Relaxed crystal structures

Cu6MoO8 (R-3), relaxed in r2SCAN+U:
{"group": "R-3", "cell": {"a": 7.572, "c": 9.756}, "sites": [["Cu", "18f", 0.0088, 0.2579, 0.2481], ["Mo", "3a", 0, 0, 0], ["O", "6c", 0, 0, 0.2219], ["O", "18f", 0.0196, 0.5025, 0.74]]}

Cu2MoO5 (C2/m), relaxed in r2SCAN+U:
{"group": "C2/m", "cell": {"a": 9.542, "b": 6.495, "c": 8.075, "beta": 121.01}, "sites": [["Cu", "4e", 0.25, 0.25, 0], ["Cu", "4i", 0.0558, 0, 0.1986], ["Mo", "4i", 0.4074, 0, 0.6892], ["O", "4i", 0.1549, 0, 0.0344], ["O", "4i", 0.2567, 0, 0.4416], ["O", "4i", 0.3197, 0, 0.832], ["O", "8j", 0.0341, 0.276, 0.7492]]}

CuMnO2 (C2/m), relaxed in r2SCAN+U:
{"group": "C2/m", "cell": {"a": 5.61, "b": 2.885, "c": 5.895, "beta": 103.59}, "sites": [["Cu", "2a", 0, 0, 0], ["Mn", "2d", 0, 0.5, 0.5], ["O", "4i", 0.0946, 0, 0.3213]]}

Cu3Mo2O9 (Pnma), relaxed in r2SCAN+U:
{"group": "Pnma", "cell": {"a": 7.739, "b": 6.869, "c": 14.608}, "sites": [["Cu", "4a", 0, 0, 0], ["Cu", "4c", 0.1582, 0.25, 0.1366], ["Cu", "4c", 0.2992, 0.25, 0.9343], ["Mo", "4c", 0.1434, 0.25, 0.3835], ["Mo", "4c", 0.2458, 0.25, 0.6616], ["O", "4c", 0.0406, 0.25, 0.6078], ["O", "4c", 0.0911, 0.25, 0.0095], ["O", "4c", 0.1858, 0.25, 0.2653], ["O", "4c", 0.2158, 0.25, 0.778], ["O", "4c", 0.4225, 0.25, 0.0972], ["O", "8d", 0.1314, 0.5384, 0.1278], ["O", "8d", 0.2364, 0.037, 0.4334]]}

Cu3V2O8 (P-1), relaxed in r2SCAN+U:
{"group": "P-1", "cell": {"a": 5.123, "b": 5.369, "c": 6.513, "alpha": 69.27, "beta": 88.14, "gamma": 68.71}, "sites": [["Cu", "1a", 0, 0, 0], ["Cu", "2i", 0.2708, 0.1981, 0.3236], ["V", "2i", 0.3677, 0.3485, 0.7838], ["O", "2i", 0.1369, 0.6785, 0.6541], ["O", "2i", 0.2323, 0.1969, 0.0298], ["O", "2i", 0.3119, 0.6354, 0.1675], ["O", "2i", 0.3793, 0.1504, 0.6186]]}

Cu5V2O10 (P21/c), relaxed in r2SCAN+U:
{"group": "P2_1/c", "cell": {"a": 8.383, "b": 6.127, "c": 16.156, "beta": 108.04}, "sites": [["Cu", "4e", 0.0367, 0.055, 0.0914], ["Cu", "4e", 0.0595, 0.5634, 0.1021], ["Cu", "4e", 0.1608, 0.1579, 0.7865], ["Cu", "4e", 0.2651, 0.2369, 0.982], ["Cu", "4e", 0.3693, 0.208, 0.6755], ["V", "4e", 0.2157, 0.6807, 0.8293], ["V", "4e", 0.4326, 0.6999, 0.6019], ["O", "4e", 0.0338, 0.2028, 0.9758], ["O", "4e", 0.0752, 0.6702, 0.7252], ["O", "4e", 0.1341, 0.2066, 0.6646], ["O", "4e", 0.1737, 0.0436, 0.3883], ["O", "4e", 0.1877, 0.5725, 0.3764], ["O", "4e", 0.2935, 0.5955, 0.1054], ["O", "4e", 0.3242, 0.0502, 0.0854], ["O", "4e", 0.4001, 0.1796, 0.8028], ["O", "4e", 0.4036, 0.6685, 0.817], ["O", "4e", 0.4904, 0.2476, 0.479]]}

Cu7V6O19 (P-1), relaxed in r2SCAN+U:
{"group": "P-1", "cell": {"a": 7.217, "b": 7.735, "c": 7.784, "alpha": 111.37, "beta": 108.3, "gamma": 106.55}, "sites": [["Cu", "1a", 0, 0, 0], ["Cu", "2i", 0.1336, 0.8032, 0.3159], ["Cu", "2i", 0.1786, 0.3126, 0.5109], ["Cu", "2i", 0.3274, 0.5252, 0.2053], ["V", "2i", 0.1926, 0.7124, 0.8779], ["V", "2i", 0.3194, 0.1308, 0.8409], ["V", "2i", 0.4838, 0.1702, 0.289], ["O", "1d", 0.5, 0, 0], ["O", "2i", 0.0359, 0.4879, 0.1941], ["O", "2i", 0.0747, 0.8686, 0.7765], ["O", "2i", 0.1592, 0.2031, 0.7074], ["O", "2i", 0.2148, 0.9219, 0.1442], ["O", "2i", 0.2645, 0.6168, 0.6754], ["O", "2i", 0.324, 0.2475, 0.0942], ["O", "2i", 0.3475, 0.9389, 0.6184], ["O", "2i", 0.4036, 0.6804, 0.063], ["O", "2i", 0.4514, 0.3006, 0.4912]]}
